Relaxed surfaces of PtGaSi (P4/nmm)

Miller indices refer to the conventional cell with roughly a = 4.1 Å, c = 5.9 Å. A slab's termination, or an adsorbate's site, needn't be the most stable one. Unless it was free, the lattice is the bulk crystal's, which may come from another functional.

A (101) slab (6 Ga, 6 Pt and 6 Si atoms), relaxed in RPBE:
18
Lattice="4.1939 0 0 0 7.2953 0 0 0 22.7991" pbc="T T F"
Si 1.048 3.148 7.17
Ga 3.145 6.743 7.2
Pt 3.145 4.205 7.865
Pt 1.048 0.843 8.034
Si 3.145 1.925 8.766
Ga 1.048 5.535 8.829
Si 1.048 0.598 10.479
Ga 3.145 4.309 10.535
Pt 3.145 1.698 11.227
Pt 1.048 5.66 11.572
Ga 1.048 3.048 12.264
Si 3.145 6.76 12.32
Ga 3.145 1.822 13.97
Si 1.048 5.432 14.033
Pt 3.145 6.514 14.765
Pt 1.048 3.153 14.934
Ga 1.048 0.615 15.599
Si 3.145 4.21 15.629

A (101) slab with H added as an adsorbate (12 Ga, 1 H, 12 Pt and 12 Si atoms), relaxed in RPBE with the first 24 atoms held:
37
Lattice="-8.3879 0 0 -4.1939 -7.2953 0 0 0 22.7991" pbc="T T F"
Si -7.339 -4.147 5.92
Si -3.145 -4.147 5.92
Ga -5.242 -0.552 5.95
Ga -1.048 -0.552 5.95
Pt -9.436 -3.091 6.615
Pt -5.242 -3.091 6.615
Pt -11.533 -6.452 6.784
Pt -7.339 -6.452 6.784
Si -9.436 -5.37 7.516
Si -5.242 -5.37 7.516
Ga -7.339 -1.76 7.579
Ga -3.145 -1.76 7.579
Si -11.533 -6.697 9.229
Si -7.339 -6.697 9.229
Ga -9.436 -2.986 9.285
Ga -5.242 -2.986 9.285
Pt -9.436 -5.598 9.977
Pt -5.242 -5.598 9.977
Pt -7.339 -1.635 10.322
Pt -3.145 -1.635 10.322
Ga -7.339 -4.247 11.014
Ga -3.145 -4.247 11.014
Si -5.242 -0.536 11.07
Si -1.048 -0.536 11.07
Ga -5.242 -5.502 12.729
Ga -9.436 -5.504 12.787
Si -7.34 -1.854 12.838
Si -3.145 -1.854 12.838
Pt -5.242 -0.778 13.528
Pt -1.048 -0.771 13.506
Pt -7.347 -4.152 13.63
Pt -3.137 -4.152 13.63
Si -5.242 -3.127 14.324
Ga -11.547 -6.671 14.363
Ga -7.325 -6.671 14.363
Si -9.436 -3.088 14.373
H -9.436 -3.017 15.876

A (101) slab with H added as an adsorbate (12 Ga, 1 H, 12 Pt and 12 Si atoms), relaxed in RPBE with the first 24 atoms held:
37
Lattice="-8.3879 0 0 -4.1939 -7.2953 0 0 0 22.7991" pbc="T T F"
Si -7.339 -4.147 5.92
Si -3.145 -4.147 5.92
Ga -5.242 -0.552 5.95
Ga -1.048 -0.552 5.95
Pt -9.436 -3.091 6.615
Pt -5.242 -3.091 6.615
Pt -11.533 -6.452 6.784
Pt -7.339 -6.452 6.784
Si -9.436 -5.37 7.516
Si -5.242 -5.37 7.516
Ga -7.339 -1.76 7.579
Ga -3.145 -1.76 7.579
Si -11.533 -6.697 9.229
Si -7.339 -6.697 9.229
Ga -9.436 -2.986 9.285
Ga -5.242 -2.986 9.285
Pt -9.436 -5.598 9.977
Pt -5.242 -5.598 9.977
Pt -7.339 -1.635 10.322
Pt -3.145 -1.635 10.322
Ga -7.339 -4.247 11.014
Ga -3.145 -4.247 11.014
Si -5.242 -0.536 11.07
Si -1.048 -0.536 11.07
Ga -9.436 -5.491 12.683
Ga -5.243 -5.476 12.72
Si -7.347 -1.855 12.791
Si -3.137 -1.856 12.791
Pt -5.242 -0.775 13.527
Pt -1.049 -0.774 13.57
Pt -7.354 -4.134 13.692
Pt -3.131 -4.135 13.691
Ga -11.502 -6.647 14.336
Ga -7.371 -6.647 14.337
Si -5.242 -3.095 14.318
Si -9.436 -3.188 14.476
H -1.047 -1.655 15.18

A (101) slab with CO added as an adsorbate (1 C, 12 Ga, 1 O, 12 Pt and 12 Si atoms), relaxed in RPBE with the first 24 atoms held:
38
Lattice="-8.3879 0 0 -4.1939 -7.2953 0 0 0 22.7991" pbc="T T F"
Si -7.339 -4.147 5.92
Si -3.145 -4.147 5.92
Ga -5.242 -0.552 5.95
Ga -1.048 -0.552 5.95
Pt -9.436 -3.091 6.615
Pt -5.242 -3.091 6.615
Pt -11.533 -6.452 6.784
Pt -7.339 -6.452 6.784
Si -9.436 -5.37 7.516
Si -5.242 -5.37 7.516
Ga -7.339 -1.76 7.579
Ga -3.145 -1.76 7.579
Si -11.533 -6.697 9.229
Si -7.339 -6.697 9.229
Ga -9.436 -2.986 9.285
Ga -5.242 -2.986 9.285
Pt -9.436 -5.598 9.977
Pt -5.242 -5.598 9.977
Pt -7.339 -1.635 10.322
Pt -3.145 -1.635 10.322
Ga -7.339 -4.247 11.014
Ga -3.145 -4.247 11.014
Si -5.242 -0.536 11.07
Si -1.048 -0.536 11.07
Ga -9.436 -5.503 12.711
Ga -5.242 -5.539 12.743
Si -7.361 -1.856 12.81
Si -3.125 -1.856 12.811
Pt -5.242 -0.798 13.532
Pt -1.049 -0.787 13.546
Pt -7.331 -4.167 13.656
Pt -3.153 -4.167 13.655
Si -9.436 -3.132 14.325
Si -5.243 -3.113 14.29
Ga -11.512 -6.677 14.374
Ga -7.36 -6.677 14.374
C -5.233 -2.962 16.127
O -5.227 -2.895 17.286

A (101) slab with CO added as an adsorbate (1 C, 12 Ga, 1 O, 12 Pt and 12 Si atoms), relaxed in RPBE with the first 24 atoms held:
38
Lattice="-8.3879 0 0 -4.1939 -7.2953 0 0 0 22.7991" pbc="T T F"
Si -7.339 -4.147 5.92
Si -3.145 -4.147 5.92
Ga -5.242 -0.552 5.95
Ga -1.048 -0.552 5.95
Pt -9.436 -3.091 6.615
Pt -5.242 -3.091 6.615
Pt -11.533 -6.452 6.784
Pt -7.339 -6.452 6.784
Si -9.436 -5.37 7.516
Si -5.242 -5.37 7.516
Ga -7.339 -1.76 7.579
Ga -3.145 -1.76 7.579
Si -11.533 -6.697 9.229
Si -7.339 -6.697 9.229
Ga -9.436 -2.986 9.285
Ga -5.242 -2.986 9.285
Pt -9.436 -5.598 9.977
Pt -5.242 -5.598 9.977
Pt -7.339 -1.635 10.322
Pt -3.145 -1.635 10.322
Ga -7.339 -4.247 11.014
Ga -3.145 -4.247 11.014
Si -5.242 -0.536 11.07
Si -1.048 -0.536 11.07
Ga -9.438 -5.527 12.675
Ga -5.243 -5.502 12.726
Si -7.357 -1.841 12.81
Si -3.129 -1.839 12.81
Pt -5.243 -0.772 13.534
Pt -1.049 -0.761 13.641
Pt -7.348 -4.143 13.656
Pt -3.14 -4.141 13.655
Si -5.245 -3.098 14.296
Ga -11.495 -6.631 14.35
Ga -7.379 -6.631 14.351
Si -9.438 -3.239 14.395
C -1.053 -1.79 15.627
O -1.059 -1.346 16.724
